Relaxed point defects in Cu2ZnSiTe4 (I-42m)

Each is one defect in a periodic cell, named by the atoms that it adds and removes. Nearby atoms may have rearranged, and its site needn't be the most stable one. Unless it was free, the lattice is the bulk crystal's, which may come from another functional.

One interstitial Se atom (Cu12SeSi6Te24Zn6, charge -2), loosely relaxed in r2SCAN+rVV10:
49
Lattice="2.9735 -8.9206 -5.9212 2.9735 8.9206 -5.9212 8.9206 -2.9735 5.9212" pbc="T T T"
Cu 6.215 -2.732 -8.764
Te 4.514 -1.389 -7.501
Te 10.475 -1.448 -7.451
Te 7.417 1.428 -7.455
Te 4.568 4.532 -7.492
Te 7.433 -4.45 -7.374
Zn 3.043 -3.018 -5.982
Si 5.936 -5.929 -5.918
Si 5.965 -0.028 -5.932
Zn 8.916 2.951 -5.869
Zn 9.061 -3.03 -5.849
Te 4.361 1.365 -4.534
Te 7.258 4.522 -4.495
Te 7.417 -7.29 -4.428
Te 10.54 -4.564 -4.357
Te 4.505 -4.503 -4.393
Te 7.405 -1.502 -4.438
Te 13.323 -1.465 -4.375
Te 10.459 1.391 -4.366
Te 4.618 7.549 -4.45
Cu 5.543 3.15 -3.298
Cu 6.059 -8.849 -2.956
Cu 2.99 -5.977 -2.979
Cu 5.957 -2.976 -2.962
Cu 2.911 -0.023 -2.959
Cu 8.796 0.025 -2.988
Cu 8.913 -5.876 -2.939
Cu 11.803 -2.893 -2.882
Cu 11.886 2.956 -2.937
Cu 8.705 5.627 -2.78
Te 7.354 1.898 -2.085
Te 4.513 -1.411 -1.589
Te 10.36 -7.466 -1.546
Te 7.435 -4.44 -1.493
Te 10.208 -1.5 -1.481
Te 1.494 1.55 -1.537
Te 10.278 4.197 -1.392
Zn 5.905 0.475 -0.38
Si 3.018 -2.834 -0.09
Zn 11.865 0.047 -0.065
Zn 11.82 5.893 -0.076
Si 8.961 -8.909 0.005
Si 8.919 -3.112 0.134
Si 8.811 2.548 0.105
Se 7.969 0.466 0.809
Te 10.477 -4.579 1.505
Te 10.832 1.668 1.658
Te 7.71 -2.184 2.06
Cu 9.119 0.248 2.944

One interstitial Se atom (Cu12SeSi6Te24Zn6), relaxed in r2SCAN+rVV10:
49
Lattice="2.9735 -8.9206 -5.9212 2.9735 8.9206 -5.9212 8.9206 -2.9735 5.9212" pbc="T T T"
Cu 6.016 -2.981 -8.851
Te 7.303 1.482 -7.494
Te 7.433 -4.54 -7.446
Te 4.537 -1.487 -7.442
Te 4.583 4.621 -7.432
Te 10.264 -1.368 -7.342
Zn 3.105 3.071 -5.973
Si 5.934 -5.927 -5.927
Si 5.926 0.02 -5.926
Zn 8.836 -2.982 -5.827
Te 13.429 -1.355 -4.534
Te 10.447 1.675 -4.547
Te 7.38 -7.339 -4.375
Te 10.462 -4.5 -4.387
Te 4.52 -4.447 -4.399
Te 4.467 1.443 -4.418
Te 7.325 4.49 -4.367
Te 4.486 7.44 -4.384
Te 7.369 -1.368 -4.347
Cu 12.164 -3.109 -3.174
Cu 9.005 0.155 -3.187
Cu 5.898 -8.842 -2.972
Cu 2.952 -5.855 -2.994
Cu 2.968 0.01 -2.973
Cu 8.911 -5.903 -2.948
Cu 5.902 -2.881 -2.95
Cu 5.954 2.874 -2.927
Cu 11.866 2.975 -2.888
Cu 8.608 5.836 -2.658
Te 10.914 -1.204 -2.144
Te 10.341 -7.457 -1.567
Te 7.437 -4.352 -1.591
Te 1.536 1.561 -1.585
Te 4.435 -1.444 -1.487
Te 7.527 1.452 -1.532
Te 10.295 4.383 -1.497
Zn 5.84 -5.841 -0.13
Si 8.867 -8.849 -0.03
Zn 11.851 -5.946 -0.005
Si 3.009 -2.882 0.037
Se 9.474 -1.21 -0.043
Si 8.903 2.928 0.038
Zn 5.985 -0.007 0.104
Si 8.56 -3.188 0.368
Te 10.357 -4.476 1.607
Te 10.393 1.57 1.581
Te 7.146 -1.629 1.886
Cu 8.866 -0.007 2.931
Zn 8.952 -2.99 5.817

One interstitial Se atom (Cu12SeSi6Te24Zn6, charge -1, atomic moments summing to 0.7 μB), loosely relaxed in r2SCAN+rVV10:
49
Lattice="2.9735 -8.9206 -5.9212 2.9735 8.9206 -5.9212 8.9206 -2.9735 5.9212" pbc="T T T"
Cu 6.151 -2.774 -8.796
Te 4.51 -1.385 -7.496
Te 4.563 4.533 -7.484
Te 7.418 -4.439 -7.385
Te 10.453 -1.429 -7.428
Te 7.407 1.446 -7.446
Zn 3.051 -3.045 -6.007
Si 5.944 -5.906 -5.899
Si 5.963 -0.016 -5.93
Zn 8.933 2.967 -5.892
Zn 9.034 -3.029 -5.845
Te 4.394 1.384 -4.498
Te 7.324 4.568 -4.479
Te 7.387 -7.283 -4.381
Te 10.529 -4.572 -4.356
Te 4.511 -4.485 -4.382
Te 7.403 -1.48 -4.423
Te 13.336 -1.453 -4.38
Te 10.475 1.422 -4.375
Te 4.587 7.524 -4.435
Cu 5.604 3.193 -3.288
Cu 2.994 -5.962 -2.98
Cu 5.981 -2.979 -2.953
Cu 2.924 -0.032 -2.968
Cu 8.811 0.06 -3.01
Cu 6.016 -8.864 -2.941
Cu 8.936 -5.895 -2.913
Cu 11.829 -2.9 -2.912
Cu 11.898 2.97 -2.936
Cu 8.74 5.701 -2.743
Te 7.332 1.858 -2.027
Te 10.383 -7.516 -1.574
Te 4.49 -1.454 -1.581
Te 7.474 -4.419 -1.483
Te 10.239 -1.484 -1.523
Te 1.536 1.55 -1.521
Te 10.292 4.208 -1.396
Zn 5.776 0.462 -0.356
Si 2.996 -2.854 -0.067
Zn 11.881 0.03 -0.065
Zn 11.824 5.908 -0.073
Si 8.961 -8.906 0.008
Si 8.988 -3.084 0.107
Si 8.786 2.572 0.101
Se 7.909 0.434 0.727
Te 10.496 -4.588 1.491
Te 10.746 1.624 1.655
Te 7.775 -2.148 2.082
Cu 9.052 0.076 2.838
